Relaxed surfaces of MgNi2Ge2 (I4/mmm)

Miller indices refer to the conventional cell with roughly a = 3.9 Å, c = 10.1 Å. A slab's termination, or an adsorbate's site, needn't be the most stable one. Unless it was free, the lattice is the bulk crystal's, which may come from another functional.

A (103) slab (6 Ge, 3 Mg and 6 Ni atoms), relaxed in RPBE:
15
Lattice="4.0191 0 0 -2.0096 7.8206 0 0 0 20.7203" pbc="T T F"
Ge 0.004 7.058 7.349
Ni 2.013 1.572 7.666
Ge 0.003 2.607 7.949
Mg 2.009 4.906 8.194
Ni 0.003 0.1 8.347
Ni 0.002 6.291 9.638
Ge -0.002 3.927 10.14
Mg 2.01 1.624 10.36
Ge 2.011 7.141 10.581
Ni 2.008 4.778 11.083
Ni -0.003 3.149 12.373
Mg 0 6.163 12.526
Ge -0.003 0.641 12.771
Ni 2.006 1.676 13.054
Ge 2.005 4.01 13.371

A (103) slab with H added as an adsorbate (12 Ge, 1 H, 6 Mg and 12 Ni atoms), relaxed in RPBE with the first 16 atoms held:
31
Lattice="8.0383 0 0 -2.0096 7.8206 0 0 0 20.7203" pbc="T T F"
Ge 0.004 7.058 6.099
Ge 4.023 7.058 6.099
Ni 2.013 1.572 6.416
Ni 6.032 1.572 6.416
Ge 0.003 2.607 6.699
Ge 4.022 2.607 6.699
Mg 2.009 4.906 6.944
Mg 6.028 4.906 6.944
Ni 0.003 0.1 7.097
Ni 4.023 0.1 7.097
Ni 0.002 6.291 8.388
Ni 4.021 6.291 8.388
Ge -0.002 3.927 8.89
Ge 4.018 3.927 8.89
Mg 2.01 1.624 9.11
Mg 6.029 1.624 9.11
Ge 2.01 7.116 9.328
Ge 6.03 7.155 9.329
Ni 6.027 4.786 9.799
Ni 2.009 4.756 9.955
Ni 0.011 3.218 11.173
Ni 4.001 3.223 11.171
Mg -0.012 6.188 11.249
Mg 4.028 6.203 11.252
Ge 0.001 0.688 11.507
Ge 4.013 0.695 11.485
Ni 2.007 1.721 11.799
Ni 6.025 1.715 11.774
Ge 6.023 4.047 12.105
Ge 2.008 4.046 12.238
H 2.013 4.702 13.667

A (103) slab with S added as an adsorbate (12 Ge, 6 Mg, 12 Ni and 1 S atoms), relaxed in RPBE with the first 16 atoms held:
31
Lattice="8.0383 0 0 -2.0096 7.8206 0 0 0 20.7203" pbc="T T F"
Ge 0.004 7.058 6.099
Ge 4.023 7.058 6.099
Ni 2.013 1.572 6.416
Ni 6.032 1.572 6.416
Ge 0.003 2.607 6.699
Ge 4.022 2.607 6.699
Mg 2.009 4.906 6.944
Mg 6.028 4.906 6.944
Ni 0.003 0.1 7.097
Ni 4.023 0.1 7.097
Ni 0.002 6.291 8.388
Ni 4.021 6.291 8.388
Ge -0.002 3.927 8.89
Ge 4.018 3.927 8.89
Mg 2.01 1.624 9.11
Mg 6.029 1.624 9.11
Ge 2.014 7.132 9.335
Ge 6.026 7.144 9.344
Ni 2.005 4.759 9.809
Ni 6.029 4.803 9.844
Ni 0.005 3.156 11.113
Ni 4.032 3.264 11.143
Ge 4.034 0.82 11.385
Mg 0.098 6.264 11.491
Mg 3.898 6.251 11.506
Ge -0.012 0.611 11.553
Ni 1.989 1.679 11.813
Ni 6.054 1.739 11.786
Ge 1.988 3.98 12.106
Ge 6.061 4.054 12.12
S 1.979 5.909 13.292

A (103) slab with S added as an adsorbate (12 Ge, 6 Mg, 12 Ni and 1 S atoms), relaxed in RPBE with the first 16 atoms held:
31
Lattice="8.0383 0 0 -2.0096 7.8206 0 0 0 20.7203" pbc="T T F"
Ge 0.004 7.058 6.099
Ge 4.023 7.058 6.099
Ni 2.013 1.572 6.416
Ni 6.032 1.572 6.416
Ge 0.003 2.607 6.699
Ge 4.022 2.607 6.699
Mg 2.009 4.906 6.944
Mg 6.028 4.906 6.944
Ni 0.003 0.1 7.097
Ni 4.023 0.1 7.097
Ni 0.002 6.291 8.388
Ni 4.021 6.291 8.388
Ge -0.002 3.927 8.89
Ge 4.018 3.927 8.89
Mg 2.01 1.624 9.11
Mg 6.029 1.624 9.11
Ge 1.997 7.124 9.333
Ge 6.05 7.112 9.357
Ni 2.022 4.757 9.847
Ni 6.016 4.756 9.845
Ni 4.038 3.135 11.103
Ni 0.045 3.175 11.133
Mg 0.046 5.962 11.323
Mg 4.004 6.119 11.267
Ge 4.136 0.674 11.448
Ge 0.009 0.731 11.488
Ni 6.07 1.744 11.822
Ni 2.139 1.623 11.991
Ge 2.056 3.966 12.135
Ge 6.039 4.032 12.141
S -0.59 7.578 13.071
